Relaxed structures: P4/mmm CoPt(101) on C2/c CaAl4O7(100)

4 cells of CoPt(101) on 1 of CaAl4O7(100), with [010] along [001]; the film is strained by +1.8% and −3.1% in the plane and +0.7% along its normal. The learned potential PET-MAD placed the film on the substrate, for up to three pairs of terminations. DFT then relaxed up to 6 Å on each side of the interface, with the rest of the substrate held and the rest of the film rigid, and the same atoms of each slab alone.

The interface (24 Al, 6 Ca, 24 Co, 42 O and 24 Pt atoms), relaxed in r2SCAN+rVV10:
120
Lattice="5.441 0 0 0 8.8619 0 0 0 44.8" pbc="T T F"
O 3.194 8.642 7.258
Ca 4.058 6.538 7.672
O 4.976 2.255 8.144
O 3.003 4.479 8.078
Al 4.218 0.773 8.33
O 0.117 5.064 8.309
Al 1.886 8.493 8.52
Al 4.449 3.763 8.731
Al 1.705 5.212 8.936
O 2.229 6.866 8.947
O 0.091 8.486 8.978
O 2.783 0.875 9.415
O 4.25 3.864 10.57
O 1.527 4.707 10.623
Al 0.106 8.076 10.866
Al 2.832 0.796 11.152
O 4.891 6.548 11.368
Al 2.738 3.845 11.549
Al 5.406 4.893 11.476
O 4.463 0.391 11.586
O 1.686 8.389 11.552
O 2.262 2.237 11.869
Ca 0.402 1.705 13.004
O 0.402 4.14 13.004
O 3.123 4.722 13.004
Ca 3.123 7.157 13.004
O 1.822 0.466 14.415
O 4.542 8.396 14.415
O 4.116 2.263 14.464
Al 3.604 3.909 14.481
Al 0.884 4.953 14.481
O 1.395 6.599 14.464
Al 3.436 0.766 15.009
Al 0.715 8.095 15.009
O 2.036 3.926 15.372
O 4.756 4.936 15.372
O 3.329 0.505 16.778
O 0.608 8.357 16.778
Al 1.929 3.664 17.141
Al 4.649 5.197 17.141
Al 1.76 0.522 17.669
O 1.249 2.168 17.686
O 3.543 3.965 17.735
O 0.822 4.897 17.735
O 3.97 6.694 17.686
Al 4.481 8.34 17.669
O 4.962 0.291 19.147
Ca 4.962 2.726 19.147
Ca 2.242 6.136 19.147
O 2.242 8.571 19.147
O 3.131 2.185 20.323
O 3.716 4.901 20.502
Al 2.602 0.586 20.603
O 0.954 4.053 20.55
Al 5.356 8.409 20.681
O 0.486 6.773 20.81
Al 2.589 3.658 21.001
Al 5.267 5.221 21.22
O 3.788 8.555 21.534
O 1.074 0.593 21.575
O 2.669 3.6 22.742
O 5.304 4.811 23.029
O 3.172 6.392 23.207
Al 3.591 8.066 23.236
Al 0.858 0.7 23.394
Al 1.131 3.67 23.659
Al 3.578 4.809 23.792
O 5.139 8.368 23.872
O 0.359 2.217 23.98
O 2.276 8.823 24.064
Ca 1.115 6.691 24.164
O 2.047 4.631 24.799
Co 1.892 0.001 26.589
Co 4.638 0.004 26.644
Pt 0.494 2.202 26.608
Co 4.558 4.444 26.635
Pt 3.234 2.171 26.676
Co 1.885 4.456 26.695
Pt 3.273 6.645 26.716
Pt 0.49 6.591 26.843
Co 1.807 1.639 28.799
Co 4.628 1.639 28.803
Pt 0.492 3.87 28.823
Pt 3.209 8.316 28.827
Pt 3.22 3.818 28.858
Co 1.916 6.075 28.909
Co 4.51 6.079 28.938
Pt 0.502 8.276 28.88
Pt 3.213 0.934 31.022
Co 1.834 3.133 31.009
Co 4.588 3.124 31.019
Pt 0.488 5.346 31.035
Co 1.871 7.567 31.031
Co 4.554 7.568 31.024
Pt 0.494 0.914 31.051
Pt 3.208 5.316 31.061
Co 1.848 0.237 33.22
Co 4.568 0.237 33.22
Pt 0.488 2.453 33.22
Pt 3.208 2.453 33.22
Co 1.848 4.668 33.22
Co 4.568 4.668 33.22
Pt 0.488 6.884 33.22
Pt 3.208 6.884 33.22
Co 1.848 1.75 35.403
Co 4.568 1.75 35.403
Pt 0.488 3.966 35.403
Pt 3.208 3.966 35.403
Co 1.848 6.181 35.403
Co 4.568 6.181 35.403
Pt 0.488 8.397 35.403
Pt 3.208 8.397 35.403
Pt 0.488 1.047 37.587
Pt 3.208 1.047 37.587
Co 1.848 3.263 37.587
Co 4.568 3.263 37.587
Pt 0.488 5.478 37.587
Pt 3.208 5.478 37.587
Co 1.848 7.694 37.587
Co 4.568 7.694 37.587

The strained slab of P4/mmm CoPt(101) alone (24 Co and 24 Pt atoms), relaxed in r2SCAN+rVV10:
48
Lattice="5.441 0 0 0 8.8619 0 0 0 24" pbc="T T F"
Pt 0.489 2.241 6.529
Pt 3.21 2.241 6.529
Pt 0.489 6.672 6.529
Pt 3.21 6.672 6.529
Co 1.854 0.068 6.617
Co 4.575 0.068 6.617
Co 1.854 4.499 6.617
Co 4.575 4.499 6.617
Co 1.83 1.602 8.693
Co 4.551 1.602 8.693
Pt 0.471 3.801 8.744
Pt 3.192 3.801 8.744
Co 1.83 6.033 8.693
Co 4.551 6.033 8.693
Pt 0.471 8.232 8.744
Pt 3.192 8.232 8.744
Pt 0.476 0.889 10.905
Pt 3.197 0.889 10.905
Co 1.836 3.106 10.912
Co 4.556 3.106 10.912
Pt 0.476 5.32 10.905
Pt 3.197 5.32 10.905
Co 1.836 7.537 10.912
Co 4.556 7.537 10.912
Co 1.839 0.188 13.092
Co 4.56 0.188 13.092
Pt 0.479 2.404 13.092
Pt 3.2 2.404 13.092
Co 1.839 4.619 13.092
Co 4.56 4.619 13.092
Pt 0.479 6.835 13.092
Pt 3.2 6.835 13.092
Co 1.839 1.701 15.276
Co 4.56 1.701 15.276
Pt 0.479 3.917 15.276
Pt 3.2 3.917 15.276
Co 1.839 6.132 15.276
Co 4.56 6.132 15.276
Pt 0.479 8.348 15.276
Pt 3.2 8.348 15.276
Pt 0.479 0.998 17.459
Pt 3.2 0.998 17.459
Co 1.839 3.214 17.459
Co 4.56 3.214 17.459
Pt 0.479 5.429 17.459
Pt 3.2 5.429 17.459
Co 1.839 7.645 17.459
Co 4.56 7.645 17.459
